Relaxed structures: Fm-3m TiN(100) on Fm-3m LaP(100)

2 cells of TiN(100) on 1 of LaP(100), with [010] along [011]; the film is strained by +1.1% and +1.1% in the plane and −0.2% along its normal. The learned potential PET-MAD placed the film on the substrate, for up to three pairs of terminations. DFT then relaxed up to 6 Å on each side of the interface, with the rest of the substrate held and the rest of the film rigid, and the same atoms of each slab alone.

The interface (8 La, 12 N, 8 P and 12 Ti atoms), relaxed in r2SCAN+rVV10:
40
Lattice="4.2778 0 0 0 4.2778 0 0 0 48" pbc="T T F"
P 4.277 0.009 6.812
La 2.141 2.151 6.863
La 0.003 0.008 9.807
P 2.133 2.144 9.774
P 0 0 12.787
La 2.139 2.139 12.787
La 0 0 15.812
P 2.139 2.139 15.812
P 0 0 18.836
La 2.139 2.139 18.836
La 0 0 21.861
P 2.139 2.139 21.861
La 2.124 2.132 24.855
P 4.271 4.271 24.884
La 4.157 4.271 27.771
P 2.182 2.125 27.856
Ti 2.748 2.078 30.629
N 2.809 4.215 30.637
N 0.626 2.072 30.679
Ti 0.674 4.211 30.835
N 2.776 2.075 32.732
Ti 0.627 2.073 32.796
N 0.646 4.213 32.774
Ti 2.792 4.214 32.791
N 0.635 2.074 34.906
Ti 2.772 2.074 34.858
Ti 0.638 4.213 34.87
N 2.775 4.213 34.903
Ti 0.636 2.075 36.999
N 2.777 2.074 36.971
N 0.638 4.213 36.971
Ti 2.775 4.214 36.999
N 0.638 2.073 39.093
Ti 2.776 2.073 39.073
Ti 0.637 4.212 39.073
N 2.777 4.212 39.093
Ti 0.639 2.072 41.063
Ti 2.778 4.211 41.063
N 2.779 2.075 41.234
N 0.64 4.214 41.234

The strained slab of Fm-3m TiN(100) alone (12 N and 12 Ti atoms), relaxed in r2SCAN+rVV10:
24
Lattice="4.2778 0 0 0 4.2778 0 0 0 24" pbc="T T F"
N 0.625 2.075 6.703
N 2.764 4.213 6.703
Ti 2.764 2.074 6.859
Ti 0.625 4.213 6.859
N 2.764 2.075 8.829
N 0.625 4.213 8.829
Ti 0.625 2.075 8.88
Ti 2.764 4.214 8.88
Ti 2.764 2.075 10.93
Ti 0.625 4.214 10.93
N 0.625 2.075 10.977
N 2.764 4.214 10.977
N 2.765 2.075 13.04
N 0.626 4.214 13.04
Ti 0.624 2.075 13.068
Ti 2.763 4.214 13.068
Ti 2.764 2.074 15.142
Ti 0.625 4.212 15.142
N 0.626 2.073 15.161
N 2.765 4.212 15.161
Ti 0.627 2.073 17.132
Ti 2.766 4.212 17.132
N 2.767 2.075 17.303
N 0.628 4.214 17.303
